Relaxed structures from a DFT study of these cases:
- W on Ga's site with added H near the interface of amorphous HfO2 on amorphous InGa3Zn2O8
- W on Ga's site near the interface of amorphous HfO2 on amorphous InGa3Zn2O8

They can include metastable forms and reference structures, such as a clean host or a free molecule. Learned potentials proposed many of the starting structures, and made any amorphous part.

A periodic cell (Ga29Hf40In10O160WZn20, charge +3), relaxed in r2SCAN:
260
Lattice="11 0 0 0 11 0 0 0 25.96" pbc="T T T"
Ga 0.855 4.886 0.153
O 0.608 1.401 0.461
Ga 1.802 9.388 0.522
O 4.316 10.957 0.648
O 4.506 5.738 0.738
O 0.488 8.121 0.84
Zn 4.816 1.846 0.927
O 10.264 5.837 0.938
O 3.413 8.457 0.895
In 9.714 2.441 1.045
O 7.708 9.963 1.295
O 1.817 5.592 1.632
Zn 7.292 0.837 1.68
O 7.209 5.839 1.667
Zn 7.113 7.949 1.687
In 9.813 9.841 1.761
O 1.073 10.396 1.927
Zn 5.732 4.553 1.963
O 3.216 1.981 2.129
O 6.232 2.601 2.093
Ga 4.528 9.763 2.073
Ga 1.44 1.315 2.158
Zn 2.699 3.863 2.301
Ga 0.463 6.817 2.265
O 9.068 7.797 2.253
O 9.352 0.872 2.438
In 3.445 6.809 2.388
O 0.807 3.134 2.497
O 8.9 3.67 2.537
Ga 8.924 5.54 2.478
O 5.295 8.078 2.758
O 5.786 0.057 2.977
O 1.659 7.862 3.204
O 4.194 4.788 3.251
O 3.376 10.13 3.487
Zn 7.513 2.832 3.572
O 10.593 5.777 3.553
Zn 4.072 1.005 3.673
Ga 1.503 9.685 3.69
Ga 0.354 4.146 3.981
O 10.3 9.672 3.955
O 1.184 0.734 4.062
O 8.149 6.062 4.2
In 10.083 0.804 4.442
In 9.045 7.971 4.358
Ga 6.748 10.611 4.444
O 3.607 6.95 4.634
Ga 5.476 7.821 4.602
O 7.09 8.844 4.721
O 8.021 0.941 4.926
O 10.371 2.926 4.996
O 1.891 4.636 4.97
Ga 3.727 5.091 5.027
O 6.547 3.518 5.063
O 3.638 1.943 5.251
Ga 7.232 5.144 5.43
O 5.792 6.274 5.608
O 1.642 9.362 5.586
Ga 2.779 8.007 5.886
O 5.854 0.21 5.955
In 1.9 1.136 6.014
Zn 4.989 2.87 6.156
O 9.792 7.836 6.27
O 4.579 8.63 6.271
O 10.801 0.293 6.564
Zn 10.988 9.281 6.597
Ga 7.414 1.096 6.718
Ga 10.473 3.254 6.782
O 3.889 4.526 6.878
Zn 1.755 5.105 6.886
Ga 4.703 10.316 7.024
O 10.832 5.014 7.107
O 8.08 5.168 7.094
Ga 9.543 6.322 7.219
O 1.156 2.645 7.314
Zn 5.699 7.196 7.275
O 2.171 7.056 7.352
O 3.014 10.94 7.404
O 6.272 2.327 7.522
O 9.076 2.261 7.525
O 8.219 10.751 7.813
Ga 9.88 0.572 8.172
O 7.189 7.693 8.342
In 7.686 3.625 8.522
O 0.365 9.701 8.649
O 5.598 10.335 8.618
O 4.665 6.523 8.781
Ga 4.261 4.613 8.898
O 9.896 7.017 8.9
Ga 7.303 9.452 8.86
Ga 2.141 10.262 8.871
Zn 5.453 1.424 9.143
Zn 1.815 2.599 9.053
Ga 2.91 7.149 9.057
O 3.855 2.829 9.191
O 9.429 4.442 9.636
O 6.196 4.609 9.732
O 2.527 5.457 9.717
O 3.168 8.911 9.65
O 2.003 0.72 9.938
O 7.178 2.058 9.937
O 10.012 0.888 9.993
In 6.392 6.734 10.131
Ga 10.572 8.962 10.147
O 8.791 9.387 10.237
W 9.878 5.986 10.419
O 6.356 8.918 10.581
Ga 4.674 9.799 10.678
O 4.818 0.618 10.786
O 1.307 3.107 10.838
O 0.355 7.396 10.761
Ga 8.436 1.171 10.937
Zn 0.642 0.533 11.23
O 8.363 6.477 11.159
In 3.365 1.979 11.265
Zn 6.932 3.482 11.389
Ga 2.005 4.806 11.48
O 10.97 5.175 11.728
O 3.671 3.994 11.757
Ga 7.758 9.285 11.793
O 5.292 6.612 11.87
O 0.225 9.643 11.88
O 8.559 2.62 12.039
In 10.504 3.119 12.22
O 7.667 0.085 12.269
O 4.358 9.236 12.377
Ga 4.845 5.052 12.608
Ga 0.982 7.956 12.565
O 2.06 6.308 12.79
O 2.742 0.855 12.89
O 10.967 1.214 12.892
O 6.24 3.959 13.056
Zn 5.659 8.027 13.194
O 7.588 8.279 13.241
O 1.329 3.641 13.433
O 10.499 7.318 13.496
Zn 10.398 10.402 13.522
Zn 3.361 10.138 13.649
O 9.79 4.138 13.966
Hf 0.261 5.473 14.019
O 2.012 8.55 14.091
Hf 1.625 1.829 14.234
Hf 7.306 0.77 14.274
O 4.33 5.279 14.404
Zn 8.891 7.543 14.536
O 8.906 10.637 14.75
O 5.662 1.982 14.842
Hf 3.177 6.95 14.77
O 4.924 7.955 14.969
Hf 5.707 3.988 15.139
O 0.55 10.81 15.075
O 8.428 2.109 15.346
O 6.107 10.562 15.302
O 1.696 5.653 15.432
O 3.229 10.567 15.514
O 3.044 2.418 15.562
O 7.314 5.025 15.652
O 10.093 5.911 15.726
O 0.39 2.185 15.812
Hf 9.127 4.068 15.91
Hf 9.932 0.839 16.131
O 7.956 7.896 16.133
Hf 4.54 0.913 16.234
Hf 1.509 9.447 16.236
Hf 6.151 8.819 16.491
O 2.719 7.705 16.629
O 10.988 8.083 16.739
O 5.367 3.981 17.105
O 10.968 4.095 17.137
Hf 1.817 2.988 17.226
Hf 0.684 6.185 17.164
O 10.15 10.368 17.5
O 5.966 1.22 17.634
O 5.479 7.191 17.598
O 8.423 4.256 17.806
Hf 9.131 8.479 17.768
O 3.489 1.843 17.934
O 9.516 1.83 17.885
Hf 6.843 5.602 17.871
O 7.478 9.678 17.916
O 4.89 9.769 17.862
O 2.123 10.107 17.938
O 2.193 4.819 18.064
Hf 3.674 8.089 18.483
O 1.036 1.777 18.618
O 8.239 6.844 18.695
Hf 5.27 2.835 18.851
Hf 10.064 3.64 18.973
O 10.751 5.76 18.961
O 1.658 7.506 19.006
Hf 6.433 10.966 19.24
Hf 10.095 0.42 19.263
Hf 2.686 0.488 19.381
O 6.112 4.738 19.499
O 10.134 8.438 19.555
O 3.846 6.46 19.701
O 6.928 2.093 19.811
O 4.646 0.947 20.017
Hf 1.792 5.617 19.976
O 3.278 9.434 20.102
O 8.374 10.812 20.109
O 0.778 10.791 20.228
O 8.884 4.54 20.343
O 0.741 3.897 20.369
O 9.876 2.071 20.469
O 4.162 3.456 20.451
Hf 9.465 6.515 20.497
Hf 0.954 8.774 20.539
O 6.134 9.749 20.905
O 2.374 1.588 21.167
Hf 4.745 5.335 21.222
Hf 7.58 3.287 21.29
O 0.411 6.795 21.302
O 8.038 7.693 21.324
Hf 0.571 2.267 21.555
O 2.669 5.609 21.786
Hf 8.089 9.641 21.797
Hf 4.381 9.057 21.881
O 10.26 9.45 21.934
Hf 4.215 2.027 22.023
O 6.64 4.928 22.032
O 5.279 7.193 22.043
O 2.284 8.458 22.149
O 6.226 2.161 22.51
O 4.252 10.979 22.532
O 9.141 5.774 22.551
O 8.719 2.805 22.902
O 4.243 3.984 22.912
Hf 7.225 6.717 22.975
Hf 1.636 6.793 23.099
O 0.54 3.464 23.151
O 0.415 0.95 23.261
O 7.109 8.771 23.445
O 8.659 10.771 23.467
Hf 10.649 10.162 23.731
Hf 9.71 4.336 23.817
O 3.193 1.748 24.041
O 0.358 8.237 24.001
O 4.216 8.93 24.022
Hf 7.121 2.227 24.392
O 3.082 6.343 24.437
O 0.291 5.81 24.503
O 5.777 5.967 24.476
Hf 3.937 10.877 24.554
O 6.075 0.351 24.692
Hf 1.291 2.154 24.704
Hf 4.138 4.484 24.793
O 8.392 6.782 24.786
O 8.079 3.967 25.02
O 1.906 10.398 24.968
Hf 7.487 9.97 25.119
Hf 4.62 7.467 25.34
O 5.458 3.039 25.406
Hf 10.175 7.382 25.395
O 10.69 3.506 25.519
O 9.605 9.462 25.486
O 2.347 3.807 25.573
Zn 7.237 5.505 25.762
O 8.223 1.3 25.861
O 6.246 8.435 25.937

A periodic cell (Ga29Hf40In10O160WZn20, charge +3), relaxed in r2SCAN:
260
Lattice="11 0 0 0 11 0 0 0 25.96" pbc="T T T"
Ga 0.851 4.846 0.175
O 0.568 1.3 0.348
Ga 1.789 9.342 0.525
O 4.479 5.723 0.737
O 4.276 10.963 0.665
Zn 4.747 1.869 0.934
O 10.254 5.824 0.945
O 0.477 8.076 0.856
O 3.414 8.433 0.915
In 9.714 2.414 1.051
O 7.67 9.943 1.312
Zn 7.251 0.818 1.707
O 1.793 5.498 1.684
O 7.147 5.815 1.658
Zn 7.046 7.927 1.716
In 9.771 9.802 1.759
O 1.044 10.366 1.919
Zn 5.654 4.553 1.993
Ga 1.374 1.274 2.077
O 3.125 2.006 2.13
O 6.178 2.594 2.121
Ga 4.494 9.729 2.076
Ga 0.473 6.759 2.283
O 8.984 7.756 2.267
O 0.567 2.999 2.362
In 3.434 6.739 2.43
O 9.29 0.849 2.451
O 8.936 3.725 2.542
Ga 8.872 5.615 2.45
Zn 2.567 3.814 2.658
O 5.229 8.024 2.836
O 5.752 0.025 2.997
O 1.675 7.823 3.19
O 4.214 4.821 3.358
Zn 7.525 2.913 3.499
O 3.34 10.118 3.477
Zn 3.985 0.978 3.617
O 10.53 5.78 3.571
Ga 1.488 9.643 3.687
Ga 0.087 4.028 3.852
O 10.293 9.598 3.914
O 1.153 0.716 4.053
O 8.062 6.078 4.189
In 10.053 0.717 4.44
In 9.001 7.954 4.391
O 1.829 4.239 4.543
Ga 6.696 10.573 4.477
Ga 5.431 7.747 4.673
O 3.474 6.855 4.806
O 7.035 8.812 4.784
O 8.032 0.782 5.013
O 10.224 2.846 5
O 6.669 3.468 5.088
Ga 3.431 4.982 5.094
O 3.611 1.972 5.205
Ga 7.217 5.156 5.463
O 1.64 9.363 5.577
O 5.775 6.245 5.717
Zn 5.207 2.533 5.912
O 5.808 0.259 5.974
In 1.857 1.154 5.982
Ga 2.723 7.996 6.016
O 9.796 7.803 6.307
O 4.531 8.645 6.286
O 10.711 0.177 6.532
Zn 0.03 9.22 6.635
Ga 7.516 1.032 6.792
Ga 10.448 3.183 6.769
O 3.507 4.697 6.968
O 10.938 4.937 6.999
O 8.207 5.094 7.045
Ga 4.627 10.343 7.005
Ga 9.656 6.246 7.196
Zn 5.45 7.132 7.349
O 2.98 0.026 7.405
O 0.976 2.384 7.436
O 6.302 2.275 7.521
Zn 1.705 5.347 7.53
O 9.056 2.176 7.583
O 1.985 7.348 7.588
O 8.231 10.653 7.942
Ga 9.954 0.487 8.208
O 7.081 7.594 8.296
In 7.621 3.662 8.491
O 5.555 10.38 8.589
Ga 7.119 9.365 8.669
O 0.399 9.83 8.72
Ga 4.134 4.644 8.834
O 4.407 6.676 8.898
O 10.142 6.76 8.919
Ga 2.216 10.396 8.947
Zn 5.436 1.552 9.116
Zn 1.737 2.67 9.121
O 3.763 2.824 9.199
O 5.978 4.668 9.424
Ga 2.684 7.333 9.371
O 2.367 5.355 9.579
O 9.232 4.394 9.742
O 3.363 9.157 9.685
O 2.011 0.838 10.045
O 7.22 2.202 10.032
O 9.891 0.68 10.066
In 6.155 6.73 10.121
Ga 10.916 8.887 10.239
W 9.504 6.023 10.464
O 6.612 8.973 10.497
O 1.288 7.705 10.617
O 9.301 8.19 10.74
Ga 4.867 9.902 10.668
O 5.028 0.732 10.804
O 0.897 3.262 10.775
Ga 8.336 1.066 10.98
Zn 0.577 0.6 11.245
O 7.869 6.086 11.182
In 3.473 1.957 11.269
Ga 1.853 4.784 11.41
Zn 6.946 3.407 11.52
O 3.529 3.988 11.717
O 10.752 5.521 11.663
O 4.995 6.732 11.848
Ga 7.989 8.96 11.825
O 0.348 9.706 11.925
O 7.893 10.766 12.218
In 10.3 3.147 12.262
O 8.36 2.28 12.397
O 4.7 9.463 12.42
Ga 1.231 8.013 12.534
Ga 4.654 5.122 12.565
O 2.051 6.231 12.763
O 2.816 0.917 12.921
O 10.963 1.28 12.916
O 6.15 4.151 12.961
Zn 5.706 8.015 13.221
O 1.214 3.73 13.338
O 7.627 8.018 13.285
O 10.685 7.5 13.515
Zn 10.475 10.371 13.541
Zn 3.542 10.215 13.666
O 9.685 4.317 13.859
Hf 0.27 5.587 13.969
O 2.244 8.591 14.026
Hf 7.445 0.812 14.177
Hf 1.615 1.932 14.164
O 4.304 5.285 14.406
Zn 8.955 7.445 14.597
O 5.771 2.052 14.724
Hf 3.245 6.972 14.824
O 8.986 10.668 14.752
O 4.983 7.973 14.998
Hf 5.754 4.048 15.084
O 0.65 10.867 15.07
O 8.511 2.144 15.322
O 6.201 10.635 15.278
O 1.683 5.713 15.41
O 3.063 2.481 15.493
O 3.364 10.586 15.547
O 7.35 5.074 15.607
O 10.085 5.985 15.678
O 0.41 2.267 15.759
Hf 9.159 4.101 15.884
Hf 9.999 0.873 16.129
Hf 4.624 1.029 16.148
O 7.977 7.939 16.159
Hf 1.597 9.496 16.224
Hf 6.196 8.893 16.5
O 2.759 7.728 16.647
O 0.043 8.139 16.716
O 5.393 3.961 17.038
O 10.979 4.157 17.095
Hf 1.852 3.041 17.186
Hf 0.712 6.241 17.16
O 10.194 10.404 17.496
O 5.971 1.227 17.617
O 5.502 7.208 17.575
O 8.442 4.282 17.75
Hf 6.865 5.651 17.847
Hf 9.169 8.521 17.761
O 3.515 1.893 17.885
O 9.539 1.856 17.873
O 7.537 9.737 17.921
O 2.166 10.146 17.922
O 2.21 4.866 18.04
O 4.972 9.737 17.969
Hf 3.713 8.099 18.505
O 1.067 1.831 18.566
O 8.258 6.874 18.684
Hf 5.288 2.862 18.826
Hf 10.08 3.668 18.945
O 10.758 5.79 18.938
O 1.669 7.532 18.998
Hf 10.072 0.433 19.266
Hf 2.691 0.542 19.35
Hf 6.424 10.969 19.251
O 6.094 4.779 19.442
O 10.149 8.47 19.555
O 3.854 6.476 19.708
O 6.933 2.112 19.796
O 4.643 0.965 19.999
Hf 1.794 5.643 19.971
O 3.258 9.45 20.112
O 8.372 10.833 20.14
O 0.778 10.825 20.19
O 0.744 3.919 20.338
O 8.87 4.552 20.291
O 4.185 3.464 20.438
O 9.873 2.102 20.451
Hf 9.469 6.527 20.481
Hf 0.972 8.806 20.544
O 6.141 9.768 20.936
O 2.375 1.625 21.142
Hf 4.749 5.333 21.217
Hf 7.611 3.276 21.29
O 0.416 6.809 21.284
O 8.052 7.707 21.325
Hf 0.565 2.288 21.54
O 2.668 5.611 21.779
Hf 8.102 9.65 21.821
Hf 4.375 9.06 21.885
O 10.279 9.48 21.943
Hf 4.217 2.027 22.017
O 6.646 4.917 22.003
O 5.294 7.196 22.031
O 2.28 8.457 22.162
O 6.231 2.151 22.498
O 9.143 5.752 22.505
O 4.23 10.979 22.528
O 8.716 2.804 22.916
O 4.242 3.977 22.905
Hf 7.23 6.705 22.959
O 0.496 3.481 23.127
Hf 1.62 6.784 23.099
O 0.433 0.941 23.219
O 7.156 8.743 23.477
O 8.667 10.775 23.497
Hf 9.675 4.359 23.845
Hf 10.665 10.165 23.754
O 3.173 1.729 24.035
O 0.325 8.216 23.992
O 4.246 8.924 24.018
Hf 7.104 2.204 24.395
O 3.072 6.349 24.429
O 0.291 5.796 24.516
O 5.763 5.962 24.464
Hf 3.915 10.866 24.557
O 6.053 0.328 24.691
Hf 1.264 2.174 24.663
Hf 4.119 4.474 24.791
O 8.419 6.665 24.76
O 1.904 10.306 24.945
O 8.046 3.932 25.034
Hf 7.475 9.965 25.14
Hf 4.606 7.452 25.343
O 5.429 3.018 25.406
Hf 10.166 7.358 25.398
O 10.669 3.492 25.514
O 2.317 3.811 25.497
O 9.589 9.43 25.506
Zn 7.189 5.469 25.76
O 8.185 1.279 25.886
O 6.237 8.412 25.952

A periodic cell (Ga29Hf40In10O160WZn20, charge +3), relaxed in r2SCAN:
260
Lattice="11 0 0 0 11 0 0 0 25.96" pbc="T T T"
Ga 0.862 4.851 0.188
O 0.574 1.313 0.352
Ga 1.798 9.345 0.522
O 4.49 5.727 0.738
O 4.273 10.969 0.661
O 0.507 8.061 0.841
Zn 4.751 1.874 0.942
O 3.424 8.437 0.912
In 9.707 2.43 1.047
O 10.261 5.827 0.953
O 7.678 9.95 1.32
Zn 7.255 0.829 1.704
O 1.803 5.507 1.696
O 7.157 5.831 1.669
Zn 7.056 7.938 1.727
In 9.778 9.816 1.766
O 1.034 10.366 1.91
Zn 5.674 4.554 2
Ga 1.375 1.286 2.078
O 3.129 2.017 2.128
O 6.189 2.596 2.132
Ga 4.499 9.732 2.07
Ga 0.477 6.77 2.285
O 9.003 7.769 2.272
O 9.307 0.861 2.442
O 0.582 3.023 2.367
In 3.439 6.751 2.429
O 8.922 3.725 2.545
Ga 8.878 5.612 2.462
Zn 2.58 3.822 2.674
O 5.238 8.032 2.836
O 5.75 0.027 2.979
O 1.67 7.836 3.2
O 4.232 4.829 3.357
Zn 7.535 2.892 3.534
O 3.338 10.123 3.463
Zn 3.988 0.978 3.611
O 10.531 5.795 3.576
Ga 1.488 9.659 3.681
Ga 0.113 4.054 3.854
O 10.293 9.616 3.939
O 1.159 0.732 4.036
O 8.076 6.082 4.211
In 10.059 0.755 4.433
In 9.007 7.963 4.394
Ga 6.699 10.573 4.453
O 1.839 4.305 4.566
Ga 5.431 7.754 4.679
O 3.494 6.881 4.787
O 7.043 8.815 4.768
O 8.019 0.82 4.965
O 10.222 2.892 4.993
O 6.658 3.482 5.108
Ga 3.474 5.007 5.091
O 3.597 1.994 5.177
Ga 7.205 5.169 5.475
O 1.655 9.397 5.58
O 5.775 6.265 5.744
Zn 5.187 2.527 5.91
O 5.812 0.242 5.952
In 1.882 1.127 5.983
Ga 2.734 8.016 6.005
O 9.789 7.829 6.33
O 4.54 8.643 6.301
O 10.749 0.245 6.504
Zn 0.017 9.271 6.597
Ga 7.505 0.997 6.766
Ga 10.444 3.204 6.766
O 3.536 4.688 6.957
O 10.89 4.964 7.108
O 8.178 5.107 7.079
Ga 4.716 10.312 7.07
Ga 9.604 6.284 7.213
O 3.052 0.031 7.412
O 1.019 2.456 7.385
Zn 1.725 5.303 7.432
Zn 5.502 7.196 7.384
O 6.267 2.223 7.508
O 9.04 2.199 7.54
O 1.973 7.311 7.541
O 8.284 10.667 7.876
Ga 9.962 0.517 8.191
O 7.137 7.588 8.327
In 7.557 3.602 8.445
O 0.384 9.865 8.65
O 5.686 10.331 8.616
Ga 4.15 4.66 8.845
Ga 7.361 9.336 8.843
O 4.414 6.649 8.902
Ga 2.202 10.376 8.9
O 10.04 6.809 9.01
Zn 5.423 1.464 9.113
Zn 1.754 2.641 9.085
O 3.776 2.841 9.182
Ga 2.634 7.31 9.33
O 6.023 4.659 9.476
O 2.346 5.375 9.58
O 3.313 9.106 9.636
O 9.275 4.139 9.711
O 1.994 0.798 10.012
O 9.956 0.873 10.03
O 7.165 2.157 10.018
In 6.207 6.722 10.112
Ga 10.764 8.938 10.146
O 8.941 9.1 10.203
W 9.633 5.721 10.383
O 1.127 7.715 10.544
O 6.45 8.887 10.556
Ga 4.797 9.851 10.653
O 4.915 0.679 10.775
O 1.081 3.184 10.832
Ga 8.381 1.111 10.95
O 8.123 6.237 11.101
Zn 0.579 0.551 11.234
In 3.409 1.972 11.237
Ga 1.942 4.789 11.402
Zn 6.894 3.326 11.524
O 10.857 5.357 11.649
O 3.611 4.002 11.698
Ga 7.902 9.134 11.753
O 5.146 6.673 11.878
O 0.207 9.664 11.887
O 7.715 10.919 12.218
O 8.457 2.362 12.318
In 10.415 3.082 12.301
O 4.561 9.364 12.394
Ga 1.175 8.006 12.469
Ga 4.735 5.091 12.587
O 2.065 6.247 12.72
O 2.854 0.921 12.918
O 0.04 1.225 12.945
O 6.191 4.075 13.016
Zn 5.747 8.047 13.192
O 7.69 8.118 13.191
O 1.279 3.693 13.415
O 10.627 7.418 13.391
Zn 10.448 10.362 13.542
Zn 3.502 10.197 13.653
O 9.74 4.281 13.868
Hf 0.297 5.561 13.963
O 2.169 8.577 13.995
Hf 7.417 0.826 14.193
Hf 1.699 1.9 14.212
O 4.295 5.292 14.399
Zn 8.983 7.517 14.54
O 8.952 10.676 14.741
O 5.77 2.038 14.79
Hf 3.245 7.003 14.781
O 4.999 7.98 14.964
Hf 5.685 4.026 15.135
O 0.582 10.783 15.08
O 8.541 2.162 15.313
O 6.183 10.624 15.278
O 1.699 5.747 15.395
O 3.146 2.52 15.52
O 3.293 10.624 15.515
O 7.293 5.074 15.618
O 10.086 5.999 15.651
O 0.523 2.145 15.838
Hf 9.112 4.144 15.855
Hf 9.995 0.863 16.131
O 8.003 7.974 16.108
Hf 4.626 0.979 16.189
Hf 1.582 9.481 16.237
Hf 6.198 8.877 16.486
O 2.79 7.753 16.62
O 0.038 8.126 16.726
O 10.97 4.134 17.045
O 5.38 3.982 17.095
Hf 0.696 6.218 17.142
Hf 1.872 3.022 17.215
O 10.148 10.399 17.509
O 5.993 1.231 17.637
O 5.513 7.214 17.578
O 8.436 4.278 17.746
Hf 9.16 8.511 17.759
O 9.553 1.849 17.88
O 3.517 1.862 17.904
Hf 6.848 5.63 17.871
O 7.507 9.698 17.94
O 4.935 9.77 17.897
O 2.135 10.165 17.93
O 2.197 4.866 18.032
Hf 3.715 8.101 18.494
O 1.071 1.855 18.629
O 8.253 6.865 18.671
Hf 5.292 2.848 18.857
Hf 10.084 3.662 18.925
O 10.755 5.78 18.918
O 1.68 7.532 18.985
Hf 10.08 0.436 19.278
Hf 6.435 10.967 19.26
Hf 2.691 0.533 19.375
O 6.104 4.763 19.48
O 10.152 8.456 19.551
O 3.863 6.471 19.701
O 6.942 2.101 19.816
O 4.651 0.96 20.013
Hf 1.801 5.647 19.965
O 3.275 9.448 20.101
O 8.378 10.826 20.138
O 0.78 10.815 20.203
O 0.737 3.937 20.345
O 8.87 4.546 20.273
O 4.173 3.461 20.447
O 9.866 2.107 20.462
Hf 9.473 6.517 20.472
Hf 0.97 8.797 20.536
O 6.146 9.759 20.938
O 2.375 1.623 21.162
Hf 4.753 5.332 21.226
Hf 7.628 3.278 21.298
O 0.423 6.806 21.273
O 8.056 7.698 21.317
Hf 0.565 2.307 21.541
O 2.673 5.612 21.776
Hf 8.112 9.64 21.823
Hf 4.378 9.056 21.886
O 10.279 9.476 21.941
Hf 4.218 2.028 22.031
O 6.652 4.912 22.019
O 5.301 7.193 22.034
O 2.287 8.454 22.153
O 6.234 2.154 22.504
O 9.155 5.741 22.483
O 4.231 10.976 22.528
O 8.715 2.818 22.937
O 4.247 3.983 22.913
Hf 7.244 6.696 22.955
O 0.49 3.492 23.133
Hf 1.627 6.781 23.098
O 0.432 0.949 23.222
O 7.188 8.729 23.488
O 8.674 10.775 23.495
Hf 10.67 10.168 23.75
Hf 9.669 4.382 23.868
O 3.177 1.732 24.037
O 0.327 8.215 23.982
O 4.258 8.925 24.018
Hf 7.107 2.204 24.399
O 3.087 6.355 24.424
O 0.307 5.8 24.524
O 5.779 5.964 24.47
Hf 3.916 10.867 24.557
O 6.056 0.326 24.688
Hf 1.264 2.184 24.663
O 8.457 6.603 24.744
Hf 4.126 4.478 24.8
O 1.906 10.305 24.94
O 8.056 3.915 25.074
Hf 7.485 9.974 25.145
Hf 4.623 7.455 25.343
O 5.433 3.019 25.412
Hf 10.179 7.361 25.4
O 10.679 3.501 25.521
O 2.324 3.817 25.5
O 9.597 9.426 25.509
Zn 7.194 5.465 25.773
O 8.191 1.263 25.881
O 6.256 8.413 25.952
